Relaxed structures from a DFT study of interstitial H in amorphous InGaZnO4 of low density (4.75 g/cm³)

They can include metastable forms and reference structures, such as a clean host or a free molecule. Learned potentials proposed many of the starting structures, and made any amorphous part.

A periodic cell (24 Ga, 1 H, 24 In, 96 O and 24 Zn atoms, charge -1), relaxed in HSE06:
169
Lattice="13.9184 0 0 0 13.9184 0 0 0 13.9184" pbc="T T T"
O 6.385 2.264 0.042
O 4.117 0.675 0.056
O 1.431 6.25 0.285
In 0.106 4.488 0.426
Ga 10.375 10.755 0.441
O 12.247 11.548 0.509
H 6.078 12.28 0.527
O 9.815 12.576 0.518
O 0.629 0.344 0.68
O 13.291 8.72 0.732
In 6.072 0.251 0.827
In 0.359 10.541 0.828
O 9.037 2.739 0.981
O 11.511 0.742 1.052
O 6.596 5.169 1.121
In 7.061 10.205 1.245
O 10.474 7.067 1.335
O 12.88 2.979 1.439
Zn 7.308 3.414 1.546
Ga 13.242 1.199 1.628
O 4.65 7.791 1.716
In 10.826 2.813 1.921
In 0.574 7.369 1.852
O 7.522 8.323 1.883
O 13.436 5.631 2.023
O 2.377 12.396 1.954
Zn 9.757 13.866 1.961
O 1.901 9.097 2.158
O 10.367 10.071 2.196
O 7.743 0.324 2.256
Zn 11.667 5.933 2.423
In 6.324 6.702 2.463
Zn 11.984 11.407 2.478
In 9.351 7.969 2.795
Ga 3.594 8.752 2.804
O 13.852 11.103 2.789
O 5.249 13.225 2.789
O 7.769 11.394 2.858
Ga 3.807 12.178 3.063
O 10.766 4.398 3.216
O 10.666 12.539 3.248
O 13.446 0.595 3.334
O 4.495 10.425 3.332
Ga 6.961 12.959 3.401
O 10.268 1.36 3.476
O 7.249 3.213 3.464
O 8.252 6.19 3.634
In 0.812 12.893 3.561
Ga 9.458 11.03 3.673
O 13.911 7.925 3.843
Zn 0.799 9.631 3.773
In 8.307 1.619 4.118
O 5.448 5.7 4.053
O 10.908 6.954 4.095
Ga 9.817 5.448 4.338
O 9.042 9.279 4.333
O 3.564 8.124 4.543
O 2.711 12.676 4.533
In 11.728 13.88 4.505
Zn 12.274 8.078 4.747
In 7.076 4.669 4.911
O 7.393 13.833 4.924
Ga 5.233 9.902 5.002
O 13.313 12.584 5.096
O 6.29 8.392 5.288
O 9.8 11.469 5.449
O 1.331 10.273 5.517
O 6.783 10.857 5.582
Ga 7.873 9.276 5.722
O 9.091 4.728 5.826
In 4.989 6.761 5.751
O 12.094 9.547 5.91
Ga 2.66 11.566 5.967
O 7.636 2.349 6.095
O 3.994 10.34 6.249
Zn 13.401 11.019 6.185
O 10.809 0.38 6.274
In 2.536 8.675 6.317
Ga 10.547 10.203 6.571
O 6.34 5.465 6.701
Zn 9.686 12.838 6.828
In 6.763 0.637 6.856
O 5.277 12.982 6.95
O 9.053 9.217 7.128
O 3.719 7.284 7.239
Ga 6.67 11.773 7.175
In 8.864 3.421 7.361
O 2.328 12.165 7.64
O 7.969 13.02 7.595
Zn 11.344 1.076 7.919
O 13.662 11.212 8.048
O 10.59 11.398 8.058
Zn 3.863 13.162 8.143
O 1.95 9.11 8.259
O 10.301 2.538 8.404
O 6.945 10.576 8.525
Zn 6.499 5.366 8.593
Ga 1.399 10.812 8.642
O 6.035 1.16 8.715
Zn 8.911 10.353 8.786
Zn 3.613 8.275 9.003
Zn 12.307 12.142 9.027
O 7.726 3.693 9.063
O 12.341 0.222 9.246
O 5.098 4.163 9.336
Ga 6.208 2.752 9.584
O 3.64 13.909 9.843
O 4.286 9.897 9.945
O 7.256 6.485 10.034
O 4.492 6.965 10.122
Ga 5.968 10.537 10.072
Zn 9.885 2.968 10.248
O 0.606 2.149 10.298
Zn 5.67 13.908 10.307
Zn 2.397 1.372 10.399
O 1.749 11.114 10.419
Ga 12.796 1.446 10.54
O 10.001 5.003 10.51
O 9.559 9.98 10.532
O 12.571 11.196 10.728
O 11.81 2.943 10.827
In 3.982 5.027 10.804
O 2.035 5.676 11.008
Ga 5.993 7.508 10.963
O 6.782 9.167 11.049
O 6.098 12.145 10.952
Zn 2.692 12.674 11.017
O 5.939 1.821 11.245
O 3.136 2.966 11.2
Ga 8.475 5.719 11.152
Ga 10.935 10.869 11.335
In 1.145 3.838 11.41
In 11.727 4.892 11.642
Zn 3.228 10.102 11.604
Zn 0.267 10.672 11.611
O 8.99 2.164 11.791
O 10.349 12.524 11.878
O 0.103 8.7 11.95
O 1.962 0.271 12.096
In 8.57 9.07 12.091
O 12.922 0.618 12.222
O 13.619 5.012 12.317
Ga 7.395 1.661 12.436
O 7.65 4.588 12.358
In 1.536 7.188 12.368
O 11.669 6.977 12.47
O 8.875 7.086 12.456
O 3.66 11.867 12.51
O 3.069 8.526 12.626
O 4.701 4.458 12.712
O 5.865 7.043 12.741
In 4.414 2.4 12.834
Zn 5.548 11.732 12.835
O 11.021 9.694 12.871
Zn 8.674 12.615 12.859
O 7.263 13.824 12.931
Ga 0.608 1.171 12.954
Ga 12.511 8.482 12.973
Zn 9.192 3.541 13.17
O 1.076 11.529 13.207
O 1.111 2.904 13.321
Ga 6.222 5.32 13.281
In 11.645 13.316 13.366
O 10.661 4.716 13.477
Ga 10.259 6.52 13.566
O 8.559 10.452 13.63
Zn 4.656 8.313 13.722
O 5.608 10.02 13.795
In 2.521 13.063 13.887

A periodic cell (24 Ga, 1 H, 24 In, 96 O and 24 Zn atoms, charge -1), relaxed in r2SCAN:
169
Lattice="13.9184 0 0 0 13.9184 0 0 0 13.9184" pbc="T T T"
O 3.848 0.755 0.108
O 6.236 2.357 0.068
O 1.453 6.246 0.242
O 12.142 11.536 0.315
In 0.139 4.446 0.411
Ga 10.335 10.8 0.392
O 9.725 12.615 0.459
O 5.541 11.155 0.586
O 0.652 0.309 0.661
O 13.48 8.838 0.668
In 1.033 10.42 0.909
O 11.521 0.747 0.953
O 8.968 2.62 0.953
O 6.667 5.117 1.14
H 7.586 0.428 1.344
In 7.197 10.232 1.323
O 12.909 2.936 1.414
O 10.514 7.031 1.383
O 2.696 11.831 1.55
Ga 13.236 1.135 1.619
Zn 7.234 3.287 1.571
O 4.619 7.568 1.71
In 10.815 2.827 1.783
In 0.526 7.349 1.822
O 7.534 8.315 1.873
Zn 9.933 13.836 1.937
O 13.46 5.575 2.025
Ga 4.432 11.62 2.025
In 4.612 1.317 2.091
O 10.339 10.035 2.114
O 7.932 0.33 2.247
O 1.985 8.96 2.228
Zn 12.183 11.393 2.229
Zn 11.703 5.891 2.47
In 6.414 6.632 2.499
O 0.099 11.151 2.718
In 9.399 7.991 2.807
O 5.253 13.076 2.774
Ga 3.661 8.538 2.9
O 7.875 11.458 2.921
O 10.844 12.462 3.119
O 10.733 4.355 3.169
O 4.722 10.13 3.183
O 13.365 0.531 3.334
Ga 6.978 13.021 3.34
O 10.359 1.328 3.431
O 7.414 3.222 3.49
Ga 9.596 11.063 3.634
O 8.273 6.237 3.675
O 13.793 7.975 3.757
Zn 0.767 9.625 3.803
In 0.722 12.898 3.8
O 5.506 5.665 4.115
O 10.932 6.899 4.114
In 8.515 1.701 4.274
Ga 9.811 5.408 4.324
O 9.162 9.326 4.355
O 2.576 12.861 4.542
In 11.651 13.813 4.544
O 3.49 7.899 4.599
Zn 12.216 8.102 4.762
O 7.415 0.013 4.859
Ga 5.374 10.02 4.929
In 7.095 4.597 4.999
O 6.353 8.444 5.217
O 13.179 12.553 5.251
O 9.956 11.585 5.405
O 1.335 10.257 5.521
O 6.878 10.919 5.614
Ga 7.934 9.306 5.699
O 9.153 4.67 5.841
In 5.091 6.803 5.79
Ga 2.667 11.638 5.83
O 12.113 9.512 5.977
O 4.026 10.404 6.069
O 10.605 0.52 6.219
O 7.615 2.433 6.151
In 2.646 8.721 6.348
Zn 13.433 10.953 6.255
Ga 10.587 10.277 6.567
In 6.742 0.666 6.831
O 6.436 5.504 6.782
Zn 9.641 12.87 6.837
O 5.284 12.995 6.961
O 9.084 9.297 7.12
Ga 6.652 11.772 7.244
O 3.946 7.438 7.34
In 8.834 3.488 7.484
O 2.346 12.072 7.591
O 7.942 13.044 7.615
Zn 11.208 1.025 7.921
O 13.654 11.15 8.118
O 10.587 11.468 8.063
Zn 3.814 13.132 8.087
O 2 9.085 8.285
O 10.155 2.43 8.54
O 6.925 10.553 8.584
Ga 1.424 10.784 8.65
O 6.051 1.284 8.69
Zn 6.492 5.448 8.677
Zn 8.899 10.397 8.771
Zn 12.314 12.165 9.025
Zn 3.673 8.345 9.077
O 12.304 0.227 9.195
O 7.727 3.794 9.211
O 5.117 4.24 9.416
Ga 6.214 2.807 9.698
O 3.599 0.031 9.754
O 7.228 6.601 10.111
O 4.318 9.935 10.059
Zn 5.634 0.046 10.158
O 0.544 2.184 10.197
Ga 5.998 10.604 10.187
Zn 2.344 1.393 10.332
O 4.43 7.066 10.314
Zn 9.753 2.846 10.393
O 1.754 11.081 10.434
Ga 12.759 1.449 10.497
O 9.581 9.91 10.461
O 9.948 4.933 10.563
In 3.929 5.078 10.843
O 12.545 11.301 10.774
O 11.703 2.873 10.915
O 1.959 5.714 10.941
O 6.173 12.287 10.88
Zn 2.697 12.67 10.915
O 3.094 2.995 11.136
Ga 5.972 7.585 11.102
Ga 8.426 5.697 11.162
O 5.849 1.766 11.287
In 1.101 3.843 11.344
O 6.745 9.256 11.283
Ga 10.902 10.869 11.287
Zn 0.222 10.676 11.616
In 11.671 4.838 11.702
Zn 3.249 10.14 11.699
O 13.883 8.693 11.82
O 10.217 12.507 11.784
O 8.787 1.99 11.883
O 1.886 0.258 11.963
In 8.683 9.015 12.091
O 12.914 0.592 12.161
O 7.549 4.555 12.31
O 13.598 5.024 12.304
In 1.335 7.181 12.296
O 3.763 11.948 12.41
O 8.857 7.018 12.512
Ga 7.192 1.484 12.636
O 11.7 6.938 12.626
In 4.321 2.417 12.837
O 4.569 4.516 12.785
O 2.874 8.596 12.787
O 10.915 9.638 12.817
Zn 8.584 12.617 12.793
Ga 0.584 1.146 12.927
O 5.79 7.031 12.871
Zn 5.59 12.375 12.855
Ga 12.485 8.539 13.025
O 1.084 11.49 13.145
Zn 9.027 3.474 13.157
In 11.576 13.312 13.243
O 7.059 13.629 13.165
O 1.11 2.881 13.258
Ga 6.173 5.243 13.327
O 10.561 4.616 13.527
Ga 10.24 6.45 13.635
O 8.496 10.445 13.599
Zn 4.227 7.753 13.782
In 2.471 13.057 13.768

A periodic cell (24 Ga, 1 H, 24 In, 96 O and 24 Zn atoms, charge -1), relaxed in HSE06:
169
Lattice="13.9184 0 0 0 13.9184 0 0 0 13.9184" pbc="T T T"
O 6.275 2.379 0.025
O 3.804 0.8 0.145
O 1.418 6.257 0.235
In 0.101 4.457 0.41
Ga 10.35 10.803 0.4
O 12.147 11.557 0.353
O 9.732 12.611 0.468
O 5.576 11.139 0.581
O 0.652 0.325 0.691
O 13.489 8.861 0.672
In 1.016 10.451 0.924
O 11.527 0.74 0.997
O 8.995 2.67 0.988
O 6.65 5.133 1.127
In 7.228 10.23 1.323
H 7.567 0.509 1.367
O 12.89 2.944 1.447
O 10.484 7.012 1.391
O 2.718 11.821 1.52
Ga 13.242 1.151 1.649
Zn 7.229 3.311 1.558
O 4.613 7.573 1.704
In 0.513 7.359 1.81
In 10.816 2.808 1.859
O 7.523 8.318 1.885
O 13.437 5.598 2.004
Ga 4.446 11.59 2.001
Zn 9.931 13.82 1.957
O 10.343 10.048 2.128
O 7.926 0.336 2.247
In 4.393 1.271 2.22
O 1.978 8.965 2.215
Zn 12.166 11.389 2.267
Zn 11.683 5.884 2.486
In 6.4 6.636 2.482
O 0.101 11.171 2.732
In 9.381 7.974 2.81
O 5.229 13.055 2.765
Ga 3.647 8.532 2.892
O 7.87 11.47 2.911
O 10.741 4.348 3.222
O 4.716 10.116 3.179
O 10.826 12.467 3.16
Ga 6.951 13.022 3.317
O 13.358 0.55 3.367
O 10.319 1.329 3.47
O 7.337 3.215 3.492
Ga 9.576 11.053 3.647
O 8.267 6.216 3.662
O 13.798 7.969 3.749
Zn 0.769 9.621 3.79
In 0.691 12.909 3.837
O 5.499 5.687 4.095
O 10.916 6.904 4.13
In 8.446 1.694 4.234
Ga 9.805 5.415 4.347
O 9.114 9.311 4.335
O 3.467 7.898 4.587
O 2.54 12.883 4.561
In 11.646 13.826 4.556
O 7.358 0.02 4.833
Zn 12.239 8.064 4.784
Ga 5.366 10.003 4.925
In 7.079 4.62 4.977
O 6.332 8.433 5.248
O 13.149 12.534 5.248
O 9.925 11.532 5.421
O 1.331 10.252 5.512
O 6.865 10.896 5.615
Ga 7.922 9.29 5.707
In 5.061 6.792 5.776
Ga 2.656 11.632 5.819
O 9.111 4.698 5.853
O 12.11 9.485 5.992
O 4.007 10.395 6.04
O 7.643 2.397 6.14
O 10.671 0.471 6.264
In 2.637 8.722 6.337
Zn 13.425 10.935 6.261
Ga 10.582 10.24 6.575
In 6.743 0.655 6.818
O 6.385 5.481 6.755
Zn 9.676 12.841 6.855
O 5.294 12.99 6.972
O 9.084 9.252 7.117
Ga 6.666 11.774 7.231
O 3.904 7.412 7.309
In 8.834 3.471 7.458
O 2.354 12.067 7.577
O 7.952 13.048 7.578
Zn 11.263 1.075 7.933
O 13.675 11.167 8.114
O 10.595 11.431 8.064
Zn 3.794 13.167 8.058
O 2 9.086 8.267
O 10.188 2.478 8.511
O 6.945 10.558 8.569
Ga 1.438 10.784 8.642
O 6.033 1.271 8.662
Zn 6.482 5.423 8.659
Zn 8.915 10.358 8.773
Zn 12.334 12.17 9.032
Zn 3.666 8.307 9.06
O 12.328 0.24 9.216
O 7.709 3.765 9.161
O 5.099 4.22 9.405
O 3.579 0.037 9.741
Ga 6.198 2.791 9.662
O 4.338 9.889 10.047
Zn 5.617 0.043 10.146
O 7.241 6.583 10.089
O 0.549 2.202 10.224
Ga 6.004 10.583 10.156
O 4.453 7.025 10.285
Zn 2.349 1.408 10.356
Zn 9.769 2.866 10.371
O 1.776 11.081 10.423
Ga 12.771 1.456 10.526
O 9.966 4.96 10.532
O 9.59 9.937 10.486
In 3.933 5.057 10.841
O 12.56 11.279 10.763
O 6.142 12.265 10.845
O 11.706 2.878 10.908
Zn 2.695 12.681 10.921
O 1.972 5.702 10.972
Ga 5.985 7.571 11.07
O 3.097 2.993 11.188
Ga 8.455 5.721 11.155
O 6.764 9.24 11.248
O 5.85 1.766 11.262
Ga 10.924 10.878 11.306
In 1.109 3.844 11.377
Zn 0.247 10.677 11.609
In 11.672 4.843 11.679
Zn 3.269 10.142 11.679
O -0.001 8.691 11.835
O 10.272 12.524 11.812
O 8.8 2.013 11.875
O 1.874 0.257 11.981
In 8.681 9.032 12.085
O 12.915 0.616 12.199
O 7.594 4.588 12.315
O 13.58 4.997 12.302
In 1.369 7.19 12.3
O 3.767 11.957 12.412
O 8.897 7.051 12.485
Ga 7.199 1.495 12.593
O 11.73 6.956 12.636
O 2.918 8.575 12.748
O 4.601 4.519 12.769
O 5.817 7.035 12.843
O 10.95 9.66 12.827
Zn 5.615 12.346 12.828
Zn 8.627 12.661 12.791
In 4.357 2.426 12.869
Ga 0.593 1.155 12.958
Ga 12.51 8.552 13.023
O 7.07 13.634 13.09
Zn 9.055 3.476 13.169
O 1.089 11.497 13.156
O 1.083 2.894 13.287
Ga 6.199 5.252 13.305
In 11.603 13.321 13.284
O 10.569 4.648 13.485
Ga 10.263 6.471 13.623
O 8.521 10.422 13.612
Zn 4.267 7.756 13.768
In 2.483 13.061 13.765

A periodic cell (24 Ga, 24 In, 96 O and 24 Zn atoms), relaxed in r2SCAN:
168
Lattice="13.9184 0 0 0 13.9184 0 0 0 13.9184" pbc="T T T"
O 4.115 0.636 0.086
O 6.36 2.294 0.086
O 12.051 11.622 0.193
O 1.421 6.245 0.263
Ga 10.297 10.867 0.317
In 0.115 4.434 0.423
O 9.607 12.678 0.391
O 13.469 8.876 0.635
O 5.725 11.218 0.6
O 0.714 0.313 0.667
O 11.508 0.726 0.935
In 1.138 10.363 0.861
O 9.055 2.61 0.959
In 6.008 0.427 1.063
O 6.67 5.112 1.143
In 7.426 10.231 1.304
O 10.479 7.018 1.376
O 12.949 2.893 1.478
O 2.802 11.734 1.479
Ga 13.245 1.081 1.594
Zn 7.424 3.404 1.594
O 4.54 7.499 1.706
In 0.447 7.356 1.813
In 10.869 2.737 1.889
O 7.432 8.281 1.884
O 9.825 9.994 1.883
Zn 9.711 13.875 1.873
O 13.394 5.572 2.007
Ga 4.514 11.544 2.001
Zn 12.39 11.794 2.032
O 1.948 8.932 2.242
O 7.724 0.365 2.339
Zn 11.637 5.857 2.465
In 6.335 6.608 2.518
O 0.176 11.232 2.643
O 5.308 13.074 2.679
In 9.301 7.929 2.788
Ga 3.624 8.509 2.893
O 7.834 11.438 2.996
O 10.825 12.371 2.954
O 10.699 4.311 3.199
O 4.705 10.095 3.177
O 13.247 0.361 3.266
O 10.258 1.211 3.409
O 7.32 3.189 3.491
Ga 6.98 12.965 3.485
Ga 9.598 11.03 3.553
O 8.23 6.178 3.658
O 13.705 8.023 3.719
Zn 0.681 9.67 3.765
In 0.718 12.906 3.895
O 5.463 5.626 4.133
O 10.877 6.871 4.102
In 8.387 1.616 4.217
Ga 9.776 5.381 4.342
O 9.226 9.314 4.341
In 11.521 13.636 4.527
O 3.519 7.911 4.607
O 2.586 12.858 4.583
Zn 12.136 8.094 4.749
Ga 5.346 9.951 4.923
In 7.058 4.56 5.016
O 7.387 13.854 5.001
O 6.376 8.411 5.201
O 10.008 11.672 5.312
O 13.135 12.503 5.273
O 1.329 10.241 5.492
Ga 7.941 9.319 5.647
O 6.84 10.909 5.574
In 5.082 6.786 5.803
Ga 2.672 11.607 5.846
O 9.105 4.664 5.856
O 12.09 9.509 5.958
O 7.56 2.406 6.146
O 4.026 10.372 6.086
O 10.572 0.506 6.198
In 2.617 8.7 6.344
Zn 13.44 10.9 6.269
Ga 10.589 10.343 6.509
O 6.409 5.482 6.79
Zn 9.573 12.89 6.826
In 6.718 0.641 6.897
O 5.246 12.973 6.987
O 9.081 9.383 7.066
Ga 6.603 11.735 7.217
O 3.915 7.414 7.335
In 8.833 3.425 7.455
O 2.32 12.036 7.604
O 7.902 12.982 7.671
Zn 11.242 1.003 7.867
O 10.588 11.52 8.012
O 13.633 11.108 8.131
Zn 3.779 13.087 8.118
O 1.975 9.057 8.285
O 10.185 2.408 8.508
O 6.891 10.498 8.537
O 6.015 1.25 8.73
Zn 6.502 5.423 8.672
Zn 8.886 10.461 8.716
Ga 1.4 10.75 8.665
Zn 12.315 12.183 8.993
Zn 3.649 8.309 9.067
O 12.341 0.247 9.163
O 7.733 3.751 9.194
O 5.111 4.231 9.424
Ga 6.204 2.802 9.673
O 3.612 13.904 9.796
O 4.287 9.921 10.034
O 7.215 6.541 10.131
Ga 5.986 10.538 10.134
Zn 5.632 -0.001 10.184
O 0.595 2.165 10.203
Zn 2.379 1.379 10.333
Zn 9.832 2.875 10.344
O 4.414 7.05 10.319
O 9.584 9.939 10.389
O 1.725 11.068 10.447
Ga 12.793 1.465 10.463
O 9.96 4.934 10.543
O 12.522 11.376 10.777
O 11.772 2.916 10.88
In 3.944 5.062 10.872
O 6.222 12.22 10.871
O 1.979 5.694 10.977
Zn 2.661 12.649 10.953
Ga 5.964 7.547 11.098
O 3.115 2.971 11.164
Ga 8.434 5.66 11.174
O 6.736 9.213 11.241
Ga 10.871 10.921 11.241
O 5.888 1.774 11.286
In 1.106 3.834 11.356
Zn 0.18 10.728 11.64
In 11.703 4.895 11.661
Zn 3.192 10.076 11.656
O 10.126 12.552 11.707
O 13.881 8.723 11.797
O 8.917 1.977 11.871
O 1.98 0.29 12.038
In 8.704 9.002 11.996
O 12.926 0.598 12.132
O 7.598 4.5 12.348
O 13.618 5.058 12.305
In 1.273 7.159 12.308
O 3.734 11.869 12.408
Ga 7.291 1.542 12.518
O 8.846 7.016 12.494
O 11.693 6.987 12.586
Zn 5.595 12.121 12.749
Zn 8.468 12.532 12.723
In 4.332 2.367 12.823
O 4.627 4.439 12.799
O 2.816 8.591 12.824
O 10.887 9.672 12.766
Ga 0.588 1.127 12.925
O 5.748 6.986 12.862
Ga 12.471 8.591 12.988
In 11.436 13.422 13.144
O 6.96 13.672 13.12
Zn 9.159 3.459 13.161
O 1.051 11.542 13.168
O 1.089 2.873 13.262
Ga 6.206 5.23 13.325
O 8.434 10.534 13.39
O 10.619 4.656 13.488
Ga 10.252 6.477 13.611
Zn 4.176 7.698 13.777
In 2.523 13.051 13.805
